Relaxed structures from a DFT study of Ga on Hf's site near the interface of amorphous HfO2 on amorphous InGaZn4O7

They can include metastable forms and reference structures, such as a clean host or a free molecule. Learned potentials proposed many of the starting structures, and made any amorphous part.

A periodic cell (Ga12Hf39In11O157Zn44, charge -1), relaxed in r2SCAN:
263
Lattice="11 0 0 0 11 0 0 0 26.5684" pbc="T T T"
O 4.393 8.64 0.151
O 10.962 7.131 0.553
O 2.96 6.501 0.677
In 1.465 2.525 0.856
O 6.781 8.973 0.914
O 9.723 9.503 0.876
Zn 7.353 7.11 1.112
Zn 0.157 10.793 1.057
O 6.183 5.552 1.325
Zn 5.912 1.802 1.437
O 1.304 4.49 1.477
Zn 2.872 8.378 1.476
O 1.873 9.976 1.464
O 5.183 10.988 1.524
In 7.997 10.508 1.602
O 10.856 1.58 2.033
Zn 4.434 6.017 1.978
Zn 3.336 0.069 2.144
Zn 10.154 7.927 2.179
O 7.8 1.44 2.327
O 2.63 1.863 2.478
Zn 5.552 9.137 2.508
O 5.395 3.249 2.581
O 8.899 4.122 2.689
Zn 6.924 4.367 2.71
Ga 9.298 2.359 2.797
O 8.423 7.251 2.78
O 4.252 7.801 2.887
Zn 1.477 5.178 3.225
O 3.459 5.418 3.615
O 0.114 6.502 3.638
O 7.054 9.952 3.584
Zn 0.99 1.837 3.717
In 3.742 3.211 3.752
O 10.263 9.177 3.901
O 3.995 10.578 3.993
In 9.034 5.721 4.129
Zn 5.793 0.235 4.379
O 1.721 3.528 4.436
O 9.963 1.868 4.529
Zn 8.222 8.739 4.537
O 7.085 4.871 4.636
Ga 3.628 7.041 4.614
O 2.195 8.349 4.562
Ga 0.405 7.951 4.748
Zn 10.155 10.931 4.752
O 5.041 2.053 5.032
O 1.27 0.283 5.069
Ga 2.751 10.029 5.16
Zn 6.387 3.343 5.492
O 8.26 7.189 5.677
O 5.057 7.367 5.723
Zn 1.043 4.701 5.913
O 10.041 4.956 5.857
Zn 9.568 3.062 6.123
Zn 6.522 6.124 6.117
O 8.88 10.325 6.093
O 2.394 6.093 6.258
O 6.019 10.829 6.37
O 0.075 7.891 6.542
Ga 1.183 1.355 6.618
O 7.777 2.397 6.73
Zn 4.701 1.293 6.778
Zn 5.374 8.971 6.764
Ga 7.703 0.472 6.939
O 0.485 3.012 6.902
O 5.332 4.476 6.88
O 3.323 9.466 6.861
O 2.859 1.099 7.323
In 9.45 6.567 7.337
Zn 10.272 9.543 7.387
Zn 3.706 5.297 7.489
Zn 2.007 7.671 7.513
O 10.989 0.376 7.627
O 7.595 5.524 7.975
In 6.553 3.647 8.442
O 6.349 8.341 8.37
Ga 2.672 10.457 8.432
O 5.214 1.999 8.524
O 7.679 0.267 8.748
Zn 0.629 3.856 8.71
O 10.623 5.505 8.727
O 9.405 8.366 8.737
O 1.353 9.15 8.662
O 2.593 4.147 8.874
O 3.483 6.925 8.859
Zn 3.3 2.355 9.222
Ga 0.183 0.922 9.392
Zn 4.643 8.387 9.49
In 6.739 6.462 9.632
O 4.149 10.258 9.596
Zn 5.687 0.533 9.701
O 2 0.791 9.715
O 10.594 2.589 9.765
In 7.746 9.355 9.802
O 5.334 4.892 10.02
In 10.991 8.906 10.299
O 10.06 10.839 10.311
Zn 8.272 1.363 10.398
O 7.342 3.116 10.425
In 3.278 5.506 10.438
Ga 10.291 5.848 10.48
O 8.438 6.084 10.901
O 6.074 8.006 10.882
O 0.595 7.025 10.97
O 4.033 2.106 11.055
O 6.925 10.984 11.107
Zn 5.539 3.348 11.382
O 8.972 8.829 11.507
In 3.092 0.061 11.573
Zn 10.833 2.577 11.742
Zn 8.426 4.228 11.655
O 1.568 9.618 11.685
O 10.434 4.495 11.761
O 2.28 4.614 12.075
O 3.772 6.839 12.125
Zn 2.111 7.867 12.077
Zn 9.45 10.628 12.192
O 9.105 1.618 12.269
O 1.198 1.467 12.462
Zn 2.701 2.708 12.493
O 4.623 9.777 12.51
Zn 8.295 7.356 12.552
Ga 5.16 8.005 12.587
Zn 6.277 10.825 12.926
Zn 0.62 5.381 13.114
O 5.15 4.044 13.178
O 3.771 0.982 13.493
O 6.53 7.055 13.455
O 8.201 4.121 13.591
Zn 3.505 5.178 13.594
O 1.387 7.163 13.718
O 6.514 1.651 13.766
Ga 8.254 2.277 13.819
Zn 0.891 0.216 13.912
O 9.579 6.659 13.886
O 10.211 10.042 13.854
Zn 6.496 5.092 14.047
Zn 10.754 8.184 14.225
O 7.126 9.629 14.272
O 2.908 3.274 14.423
Zn 4.046 10.338 14.588
Hf 4.785 2.299 14.688
O 0.076 4.241 14.732
O 4.504 8.34 14.718
O 2.093 9.909 14.897
O 9.219 1.489 15.152
Hf 8.714 10.365 15.341
Ga 1.329 2.996 15.353
Hf 9.377 5.258 15.354
O 3.141 5.914 15.389
Hf 2.528 7.85 15.353
Hf 6.517 7.885 15.524
O 0.971 1.217 15.636
O 7.326 5.946 15.648
O 5.187 3.888 15.997
O 4.773 0.788 16.071
O 0.614 7.918 16.08
O 8.464 8.41 16.122
O 8.262 3.798 16.24
O 10.299 10.077 16.538
O 7.556 0.451 16.607
Hf 1.309 10.474 16.865
O 1.964 3.573 17
O 5.328 6.577 16.998
O 5.873 9.132 17.018
Hf 3.533 4.869 17.079
O 9.827 6.08 17.145
Hf 8.783 2.081 17.18
O 2.87 8.858 17.157
Hf 6.662 4.728 17.374
Hf 10.124 8.106 17.415
Hf 5.844 0.116 17.682
O 1.981 0.836 18.103
O 10.272 3.569 18.086
Hf 4.451 7.999 18.168
O 10.17 1.064 18.302
O 7.273 2.849 18.298
O 3.016 6.313 18.4
O 4.924 4.296 18.508
Hf 0.938 2.433 18.57
O 0.374 9.451 18.588
O 7.684 5.853 18.753
O 8.795 8.696 18.924
O 4.692 9.936 18.962
O 7.462 0.274 19.062
O 5.103 1.54 19.239
Hf 9.572 5.169 19.2
O 0.311 6.895 19.349
O 2.283 3.825 19.458
Hf 9.349 10.65 19.572
O 5.622 7.483 19.818
Hf 4.197 3.276 20.1
Hf 1.837 5.718 20.163
Hf 7.198 2.01 20.302
Hf 7.66 7.733 20.287
Hf 1.053 8.807 20.347
O 8.637 3.67 20.372
O 0.597 2.026 20.545
Hf 4.349 0.001 20.579
O 2.38 10.357 20.563
O 2.711 7.631 20.721
O 10.918 4.726 20.768
O 8.967 1.151 20.855
O 8.966 6.446 20.952
O 10.862 10.362 21.047
O 5.908 3.436 21.134
O 3.34 1.699 21.211
O 3.652 5.128 21.229
O 8.338 9.541 21.296
O 6.155 0.554 21.458
Hf 9.978 2.776 21.592
Hf 4.694 7.356 21.663
Hf 1.577 0.755 21.845
O 4.706 9.456 21.889
O 10.961 8.006 22.059
O 6.703 7.998 22.16
O 1.413 5.943 22.339
Hf 10.212 5.935 22.494
O 7.898 2.563 22.693
O 5.782 5.896 22.678
Hf 6.585 10.055 22.716
Hf 9.889 9.88 22.852
O 10.838 1.179 22.959
O 1.772 3.289 22.973
Hf 6.564 4.075 22.992
O 1.62 9.764 23.014
O 10.324 3.966 23.224
Hf 2.995 4.716 23.163
O 3.595 7.285 23.38
Hf 1.571 7.747 23.428
O 8.296 5.497 23.462
O 4.646 3.498 23.649
O 8.284 10.893 23.571
O 2.354 1.02 23.802
O 8.855 8.261 23.772
Hf 7.109 7.091 24.097
O 5.734 0.61 24.249
Hf 0.559 2.496 24.487
O 10.994 6.752 24.475
O 6.064 8.904 24.514
Hf 7.776 1.513 24.674
O 10.77 9.704 24.752
Hf 4.066 1.899 24.863
Zn 9.152 4.152 24.915
O 2.495 5.673 24.891
O 7.193 3.586 24.994
Hf 1.837 10.451 25.018
O 9.559 2.111 25.124
O 5.607 6.136 25.278
O 2.158 8.429 25.265
Hf 3.918 7.183 25.49
O 2.407 2.923 25.606
Hf 9.865 8.109 25.642
O 3.668 0.04 25.769
O 10.997 4.127 25.752
O 8.199 7.018 25.913
O 0.817 0.9 26.066
Hf 5.568 10.199 26.072
O 7.302 0.396 26.331
Zn 5.913 4.41 26.277
O 5.117 2.611 26.389
Hf 1.108 5.66 26.412

A periodic cell (Ga12Hf39In11O157Zn44, net moment 1 μB), relaxed in r2SCAN:
263
Lattice="11 0 0 0 11 0 0 0 26.5684" pbc="T T T"
O 4.393 8.619 0.142
O 10.954 7.115 0.554
O 2.957 6.48 0.669
In 1.463 2.516 0.851
O 6.774 8.961 0.918
O 9.717 9.488 0.88
Zn 7.342 7.1 1.116
Zn 0.147 10.784 1.054
O 6.176 5.54 1.322
Zn 5.901 1.794 1.444
O 1.872 9.966 1.431
O 1.299 4.479 1.479
Zn 2.867 8.364 1.46
O 5.178 10.977 1.519
In 7.99 10.499 1.6
O 10.847 1.571 2.027
Zn 4.424 5.996 1.977
Zn 3.328 0.059 2.131
Zn 10.147 7.912 2.181
O 7.789 1.433 2.319
O 2.622 1.85 2.475
Zn 5.542 9.132 2.508
O 5.378 3.246 2.581
O 8.885 4.113 2.695
Zn 6.911 4.357 2.712
Ga 9.288 2.349 2.791
O 8.412 7.244 2.79
O 4.245 7.789 2.879
Zn 1.465 5.164 3.23
O 3.447 5.411 3.622
O 0.1 6.485 3.646
O 7.044 9.944 3.585
Zn 0.979 1.825 3.708
In 3.728 3.2 3.754
O 10.256 9.161 3.906
O 3.988 10.56 3.982
In 9.021 5.707 4.134
Zn 5.781 0.221 4.382
O 1.709 3.512 4.443
O 9.95 1.855 4.526
Zn 8.207 8.71 4.515
O 7.067 4.865 4.641
Ga 3.629 7.041 4.598
O 2.186 8.333 4.57
Zn 10.139 10.919 4.739
Ga 0.395 7.934 4.754
O 5.032 2.041 5.032
O 1.265 0.273 5.06
Ga 2.742 10.019 5.15
Zn 6.371 3.336 5.492
O 8.24 7.179 5.688
O 5.038 7.358 5.738
Zn 1.022 4.684 5.919
O 10.02 4.942 5.867
Zn 9.55 3.046 6.116
Zn 6.506 6.115 6.123
O 8.861 10.325 6.086
O 2.363 6.073 6.282
O 6.001 10.819 6.382
O 0.058 7.88 6.549
Ga 1.174 1.345 6.604
O 7.758 2.393 6.737
Zn 4.692 1.292 6.779
Zn 5.364 8.96 6.775
Ga 7.687 0.47 6.931
O 0.464 2.991 6.911
O 5.317 4.464 6.894
O 3.316 9.469 6.857
O 2.85 1.105 7.324
In 9.427 6.548 7.342
Zn 10.23 9.525 7.358
Zn 3.688 5.286 7.486
Zn 1.983 7.65 7.513
O 10.999 0.335 7.611
O 7.564 5.535 8.014
In 6.545 3.649 8.45
O 6.328 8.34 8.411
Ga 2.658 10.449 8.409
O 5.2 1.996 8.538
O 7.669 0.261 8.742
Zn 0.601 3.837 8.714
O 10.602 5.489 8.735
O 9.395 8.356 8.736
O 1.376 9.12 8.69
O 2.567 4.138 8.903
O 3.48 6.917 8.866
Zn 3.291 2.349 9.206
Ga 0.153 0.899 9.366
Zn 4.612 8.386 9.511
O 4.124 10.263 9.613
Zn 5.697 0.51 9.673
O 1.972 0.786 9.695
In 6.704 6.473 9.679
O 10.548 2.557 9.759
In 7.748 9.35 9.8
O 5.317 4.888 10.063
In 10.98 8.881 10.281
O 10.048 10.813 10.307
Zn 8.276 1.352 10.39
O 7.322 3.094 10.436
In 3.261 5.517 10.439
Ga 10.274 5.833 10.485
O 8.42 6.068 10.92
O 6.009 8.038 10.937
O 0.581 7.008 10.981
O 4.001 2.091 11.075
O 6.922 10.97 11.094
Zn 5.526 3.33 11.39
In 3.037 0.05 11.503
O 8.96 8.805 11.506
Zn 8.422 4.201 11.645
Zn 10.809 2.533 11.733
O 10.434 4.462 11.749
O 1.53 9.611 11.725
O 2.288 4.623 12.104
O 3.755 6.858 12.15
Zn 2.069 7.853 12.106
Zn 9.46 10.59 12.196
O 9.099 1.572 12.277
O 1.203 1.433 12.436
Zn 2.66 2.728 12.413
Zn 8.306 7.34 12.568
O 4.602 9.881 12.589
Ga 5.131 8.028 12.664
Zn 6.361 10.793 12.92
Zn 0.586 5.352 13.123
O 5.144 4.028 13.206
O 3.684 0.941 13.519
O 6.543 7.038 13.461
O 8.203 4.078 13.58
Zn 3.532 5.203 13.572
O 1.381 7.108 13.74
O 6.498 1.628 13.756
Ga 8.259 2.238 13.828
Zn 0.921 0.105 13.852
O 9.591 6.598 13.889
O 10.212 9.982 13.858
Zn 6.527 5.09 14.005
Zn 10.746 8.129 14.261
O 7.14 9.596 14.271
O 2.915 3.076 14.367
Hf 4.834 2.313 14.733
O 0.077 4.158 14.71
O 4.515 8.275 14.67
Zn 4.066 10.277 14.666
O 2.117 9.82 14.877
O 9.218 1.445 15.16
Ga 1.304 2.886 15.319
Hf 9.381 5.19 15.357
O 3.136 5.81 15.389
Hf 2.531 7.767 15.373
Hf 8.729 10.32 15.355
Hf 6.544 7.833 15.541
O 0.974 1.109 15.578
O 7.331 5.891 15.645
O 4.777 0.71 16.017
O 5.157 3.816 16.034
O 0.633 7.869 16.102
O 8.472 8.357 16.125
O 8.245 3.743 16.229
O 7.547 0.414 16.599
O 10.305 10.012 16.552
Hf 1.316 10.412 16.848
O 1.956 3.488 16.94
O 5.338 6.554 16.988
O 5.868 9.104 17.002
Hf 3.491 4.808 17.137
O 9.833 6.028 17.128
O 2.901 8.83 17.134
Hf 8.77 2.04 17.196
Hf 6.666 4.707 17.388
Hf 10.145 8.045 17.45
Hf 5.848 0.085 17.689
O 1.975 0.794 18.069
O 10.27 3.528 18.073
Hf 4.465 7.968 18.172
O 10.175 1.023 18.292
O 7.269 2.832 18.307
O 2.999 6.31 18.376
O 4.928 4.288 18.517
Hf 0.932 2.387 18.557
O 0.406 9.402 18.589
O 7.695 5.823 18.738
O 8.798 8.672 18.921
O 4.706 9.905 18.965
O 7.466 0.263 19.051
O 5.093 1.514 19.219
Hf 9.583 5.138 19.196
O 0.279 6.847 19.309
O 2.304 3.831 19.365
Hf 9.348 10.623 19.579
O 5.631 7.452 19.818
Hf 4.195 3.256 20.107
Hf 1.821 5.694 20.162
Hf 7.204 1.996 20.316
Hf 7.666 7.717 20.3
O 8.649 3.649 20.368
Hf 1.067 8.803 20.362
O 0.613 2.011 20.532
O 2.386 10.345 20.566
Hf 4.353 10.985 20.575
O 2.711 7.6 20.703
O 8.976 1.135 20.848
O 10.933 4.698 20.759
O 8.966 6.416 20.949
O 10.866 10.35 21.045
O 5.907 3.423 21.126
O 3.342 1.686 21.204
O 3.622 5.074 21.224
O 8.343 9.523 21.289
O 6.155 0.537 21.45
Hf 9.99 2.759 21.589
Hf 4.695 7.348 21.667
Hf 1.58 0.743 21.856
O 4.706 9.441 21.884
O 10.962 7.984 22.05
O 6.704 7.987 22.162
O 1.406 5.923 22.336
Hf 10.202 5.92 22.504
O 7.886 2.547 22.675
O 5.776 5.881 22.661
Hf 6.583 10.043 22.722
Hf 9.896 9.861 22.857
O 10.836 1.164 22.951
O 1.754 3.252 22.956
Hf 6.558 4.063 22.992
O 1.606 9.743 23.013
O 10.315 3.953 23.219
Hf 2.974 4.68 23.163
O 3.59 7.275 23.374
Hf 1.564 7.722 23.435
O 8.287 5.482 23.464
O 4.637 3.479 23.641
O 8.287 10.879 23.56
O 2.358 0.995 23.802
O 8.857 8.244 23.768
Hf 7.108 7.078 24.101
O 5.734 0.591 24.239
Hf 0.55 2.475 24.492
O 10.982 6.735 24.474
O 6.064 8.89 24.511
Hf 7.771 1.494 24.67
O 10.765 9.692 24.758
Hf 4.067 1.882 24.865
Zn 9.147 4.134 24.917
O 2.479 5.664 24.878
O 7.19 3.566 24.987
Hf 1.837 10.432 25.027
O 9.555 2.094 25.116
O 5.604 6.112 25.266
O 2.152 8.409 25.268
Hf 3.916 7.161 25.485
O 2.405 2.913 25.594
Hf 9.858 8.098 25.648
O 3.67 0.025 25.769
O 10.994 4.108 25.75
O 8.19 7.011 25.915
O 0.815 0.89 26.062
Hf 5.567 10.182 26.073
O 7.306 0.373 26.32
Zn 5.914 4.394 26.277
O 5.119 2.595 26.386
Hf 1.102 5.646 26.414

A periodic cell (Ga12Hf39In11O157Zn44, charge +1), relaxed in r2SCAN:
263
Lattice="11 0 0 0 11 0 0 0 26.5684" pbc="T T T"
O 4.4 8.616 0.139
O 10.954 7.113 0.557
O 2.954 6.481 0.676
In 1.435 2.52 0.858
O 6.754 8.941 0.949
O 9.707 9.478 0.894
Zn 7.34 7.089 1.124
Zn 0.128 10.784 1.051
O 6.172 5.532 1.327
O 1.884 9.976 1.333
Zn 5.918 1.782 1.448
O 1.29 4.481 1.478
Zn 2.868 8.364 1.466
O 5.188 10.971 1.512
In 7.986 10.476 1.63
O 10.832 1.56 2.03
Zn 4.416 5.997 1.988
Zn 3.325 0.059 2.104
Zn 10.136 7.899 2.188
O 7.776 1.422 2.324
O 2.615 1.841 2.466
Zn 5.524 9.12 2.545
O 5.37 3.242 2.56
O 8.87 4.103 2.695
Zn 6.905 4.351 2.723
Ga 9.276 2.339 2.802
O 8.401 7.226 2.782
O 4.223 7.781 2.887
Zn 1.457 5.163 3.228
O 3.446 5.394 3.617
O 0.092 6.487 3.636
O 7.036 9.933 3.597
Zn 0.971 1.819 3.711
In 3.716 3.193 3.751
O 10.241 9.157 3.908
O 3.983 10.548 3.956
In 9.018 5.705 4.134
Zn 5.771 0.221 4.384
O 1.698 3.509 4.43
O 9.943 1.847 4.529
O 7.058 4.851 4.635
Ga 3.6 7.012 4.632
O 2.176 8.334 4.555
Zn 8.208 8.745 4.584
Ga 0.389 7.933 4.75
Zn 10.148 10.914 4.758
O 5.024 2.041 5.019
O 1.264 0.269 5.057
Ga 2.744 10.014 5.143
Zn 6.378 3.317 5.508
O 8.225 7.163 5.682
O 5.043 7.353 5.723
Zn 1.024 4.686 5.91
O 10.02 4.941 5.858
Zn 9.555 3.043 6.125
Zn 6.498 6.102 6.127
O 8.856 10.295 6.086
O 2.385 6.081 6.245
O 5.998 10.82 6.372
O 0.055 7.864 6.543
Ga 1.171 1.345 6.604
O 7.761 2.381 6.728
Zn 4.686 1.288 6.775
Zn 5.359 8.954 6.768
O 3.317 9.463 6.848
Ga 7.689 0.457 6.93
O 0.472 2.999 6.899
O 5.318 4.466 6.881
O 2.846 1.095 7.316
In 9.428 6.546 7.343
Zn 10.265 9.522 7.381
Zn 3.685 5.282 7.493
Zn 1.986 7.651 7.512
O 10.968 0.362 7.602
O 7.564 5.522 7.987
O 6.331 8.335 8.389
Ga 2.659 10.447 8.412
O 5.19 1.995 8.53
In 6.537 3.643 8.455
O 1.341 9.141 8.649
O 7.662 0.258 8.74
Zn 0.604 3.837 8.709
O 10.602 5.486 8.729
O 9.394 8.348 8.735
O 2.571 4.138 8.876
O 3.461 6.911 8.86
Zn 3.278 2.346 9.212
Ga 0.156 0.904 9.367
Zn 4.617 8.376 9.492
O 4.126 10.253 9.605
Zn 5.693 0.505 9.665
O 1.975 0.782 9.696
In 6.715 6.462 9.653
O 10.56 2.565 9.757
In 7.749 9.345 9.797
O 5.316 4.883 10.032
In 10.985 8.882 10.284
O 10.047 10.812 10.296
Zn 8.268 1.353 10.392
O 7.324 3.1 10.432
In 3.257 5.492 10.438
Ga 10.277 5.834 10.48
O 8.421 6.072 10.907
O 6.027 8.011 10.905
O 0.595 7.002 10.96
O 4.001 2.105 11.063
O 6.914 10.968 11.089
Zn 5.528 3.337 11.385
In 3.057 0.049 11.527
O 8.965 8.813 11.508
Zn 10.823 2.556 11.729
Zn 8.418 4.212 11.651
O 1.555 9.597 11.684
O 10.428 4.476 11.756
O 2.288 4.572 12.089
O 3.753 6.824 12.141
Zn 2.084 7.843 12.083
Zn 9.471 10.607 12.186
O 9.099 1.588 12.265
O 1.191 1.449 12.448
Zn 2.714 2.676 12.515
Zn 8.29 7.343 12.555
Ga 5.139 7.993 12.616
O 4.618 9.807 12.553
Zn 6.336 10.8 12.912
Zn 0.613 5.342 13.114
O 5.146 4.022 13.19
O 3.698 0.987 13.487
O 6.524 7.035 13.459
O 8.201 4.096 13.589
Zn 3.511 5.176 13.591
O 1.375 7.121 13.723
O 6.501 1.628 13.758
Ga 8.25 2.253 13.811
Zn 0.898 0.192 13.9
O 9.568 6.635 13.888
O 10.217 10.02 13.857
Zn 6.508 5.078 14.031
Zn 10.742 8.156 14.215
O 7.132 9.602 14.267
O 2.911 3.243 14.427
Zn 4.052 10.317 14.539
Hf 4.801 2.296 14.705
O 0.076 4.209 14.733
O 4.501 8.321 14.689
O 2.112 9.884 14.877
O 9.216 1.467 15.147
Hf 2.522 7.821 15.347
Hf 8.717 10.347 15.338
Ga 1.321 2.966 15.36
Hf 9.378 5.229 15.351
O 3.148 5.887 15.395
Hf 6.534 7.857 15.524
O 0.974 1.183 15.628
O 7.326 5.918 15.651
O 4.766 0.717 16.011
O 5.183 3.838 16.016
O 0.612 7.932 16.072
O 8.466 8.388 16.123
O 8.262 3.777 16.244
O 7.545 0.435 16.596
O 10.289 10.068 16.553
Hf 1.31 10.438 16.854
O 1.968 3.541 17
O 5.328 6.547 16.995
O 5.87 9.104 17.009
Hf 3.529 4.846 17.097
O 9.837 6.056 17.14
O 2.874 8.824 17.144
Hf 8.783 2.056 17.172
Hf 6.667 4.713 17.379
Hf 10.123 8.077 17.417
Hf 5.837 0.082 17.667
O 1.974 0.8 18.097
O 10.276 3.541 18.089
Hf 4.452 7.973 18.162
O 10.162 1.042 18.314
O 7.271 2.822 18.29
O 3.013 6.293 18.409
O 4.928 4.278 18.516
Hf 0.938 2.4 18.576
O 0.382 9.417 18.582
O 7.694 5.837 18.76
O 8.802 8.661 18.931
O 7.454 0.233 19.049
O 4.688 9.908 18.955
O 5.096 1.512 19.225
Hf 9.585 5.141 19.203
O 0.303 6.856 19.352
O 2.286 3.799 19.455
Hf 9.342 10.617 19.574
O 5.622 7.451 19.813
Hf 4.194 3.247 20.099
Hf 1.838 5.691 20.167
Hf 7.193 1.982 20.269
Hf 7.661 7.685 20.279
Hf 1.053 8.783 20.343
O 8.633 3.639 20.37
O 0.596 1.994 20.551
O 2.382 10.326 20.579
Hf 4.35 10.972 20.576
O 2.704 7.603 20.741
O 10.919 4.694 20.775
O 8.953 1.127 20.853
O 8.959 6.403 20.98
O 10.859 10.335 21.046
O 5.912 3.392 21.135
O 3.342 1.67 21.214
O 3.661 5.101 21.233
O 8.337 9.515 21.299
O 6.161 0.529 21.448
Hf 9.975 2.746 21.59
Hf 4.699 7.327 21.656
Hf 1.578 0.727 21.854
O 4.717 9.425 21.884
O 10.971 7.976 22.056
O 6.711 7.962 22.153
O 1.414 5.908 22.345
Hf 10.226 5.917 22.503
O 7.926 2.543 22.724
O 5.816 5.864 22.666
Hf 6.611 10.018 22.684
Hf 9.914 9.841 22.861
O 10.837 1.157 22.97
O 1.782 3.257 22.982
Hf 6.553 4.035 22.978
O 1.586 9.75 23.038
O 10.344 3.936 23.224
Hf 3 4.7 23.165
O 3.608 7.232 23.378
Hf 1.587 7.723 23.421
O 8.312 5.441 23.517
O 8.299 10.854 23.575
O 4.649 3.477 23.65
O 2.362 0.989 23.815
O 8.877 8.209 23.759
Hf 7.115 7.073 24.099
O 5.749 0.611 24.252
Hf 0.573 2.471 24.49
O 0.012 6.734 24.48
O 6.09 8.889 24.503
Hf 7.762 1.449 24.677
O 10.76 9.69 24.783
Hf 4.061 1.872 24.852
Zn 9.144 4.096 24.883
O 2.502 5.636 24.898
O 7.181 3.535 25.007
O 9.545 2.126 25.138
Hf 1.835 10.423 25.055
O 5.617 6.106 25.273
O 2.173 8.399 25.255
Hf 3.917 7.145 25.493
O 2.428 2.891 25.621
O 0.008 4.097 25.747
Hf 9.867 8.087 25.651
O 3.685 0.026 25.767
O 8.177 7.03 25.926
O 0.797 0.899 26.056
Hf 5.574 10.17 26.063
O 7.323 0.336 26.331
Zn 5.922 4.404 26.279
O 5.161 2.599 26.388
Hf 1.103 5.646 26.411
